Relaxed structures from a DFT study of the reaction OH* → H* + O* on Si-terminated tetragonal MoSi2(112) precovered with 12.1 O per nm²

They can include metastable forms and reference structures, such as a clean host or a free molecule. Learned potentials proposed many of the starting structures, and made any amorphous part.

A slab (Mo24O15Si60), relaxed in rev-vdW-DF2 with the first 48 atoms held:
99
Lattice="12.8556 0 0 -3.222 9.6417 0 0 0 25" pbc="T T F"
Si 3.178 3.18 6
Si 9.606 3.18 6
Si -0.039 6.394 6
Si 6.389 6.394 6
Si 3.172 9.608 6
Si 9.6 9.608 6
Si 5.609 2.397 6.673
Si 12.036 2.397 6.673
Si 2.392 5.611 6.673
Si 8.82 5.611 6.673
Si -0.825 8.825 6.673
Si 5.603 8.825 6.673
Mo 1.581 1.583 7.321
Mo 8.009 1.583 7.321
Mo 4.793 4.797 7.321
Mo 11.22 4.797 7.321
Mo 1.576 8.011 7.321
Mo 8.004 8.011 7.321
Si 3.982 0.769 7.968
Si 10.41 0.769 7.968
Si 0.765 3.983 7.968
Si 7.193 3.983 7.968
Si 3.977 7.197 7.968
Si 10.404 7.197 7.968
Si 3.196 3.199 8.641
Si 9.624 3.199 8.641
Si -0.02 6.413 8.641
Si 6.407 6.413 8.641
Si 3.191 9.627 8.641
Si 9.619 9.627 8.641
Mo 5.597 2.385 9.289
Mo 12.024 2.385 9.289
Mo 2.38 5.599 9.289
Mo 8.808 5.599 9.289
Mo -0.836 8.813 9.289
Mo 5.591 8.813 9.289
Si 1.57 1.571 9.937
Si 7.997 1.571 9.937
Si 4.781 4.785 9.937
Si 11.209 4.785 9.937
Si 1.564 7.999 9.937
Si 7.992 7.999 9.937
Si 4 0.787 10.609
Si 10.428 0.787 10.609
Si 0.784 4.001 10.609
Si 7.212 4.001 10.609
Si 3.995 7.215 10.609
Si 10.423 7.215 10.609
Mo 3.179 3.201 11.19
Mo 9.622 3.209 11.194
Mo -0.022 6.407 11.245
Mo 6.403 6.408 11.223
Mo 3.18 9.614 11.214
Mo 9.622 9.621 11.187
Si 2.361 5.591 11.945
Si 12.065 2.343 11.985
Si 5.567 2.401 11.997
Si 5.579 8.803 12.025
Si -0.846 8.858 11.999
Si 8.825 5.59 12.119
Si 1.656 1.694 12.53
Si 8.106 1.652 12.495
Si 4.881 4.831 12.528
Si -1.577 4.871 12.529
Si 8.11 8.104 12.524
Si 1.654 8.067 12.555
Mo 3.983 0.808 13.113
Mo 10.466 0.769 13.108
Mo 7.197 3.968 13.13
Mo 0.728 4.032 13.214
Mo -2.381 7.234 13.204
Mo 3.977 7.152 13.211
Si 2.528 5.504 14.441
Si -0.275 6.988 14.42
Si 11.852 2.596 14.553
Si 6.796 5.849 14.554
Si 3.641 9.137 14.597
O 5.868 0.821 14.727
O 10.145 2.308 14.696
O 5.82 7.213 14.668
O 0.822 5.758 14.786
O 2.439 3.849 14.88
Si 6.387 8.874 14.941
O -2.481 9.071 14.851
Si 12.053 0.137 15.043
Si 3.385 2.409 15.019
Si 6.264 2.527 15.019
Si 8.772 3.286 15.004
Si 9.432 5.898 14.962
Si -0.827 9.631 14.975
O -0.101 8.201 15.549
O 7.965 6.329 15.619
O 4.939 9.423 15.587
O 4.808 2.916 15.747
O 9.725 4.479 15.745
O -0.423 1.599 15.766
O 2.55 1.307 16
O 7.627 2.573 16.02
O 7.7 8.959 15.987
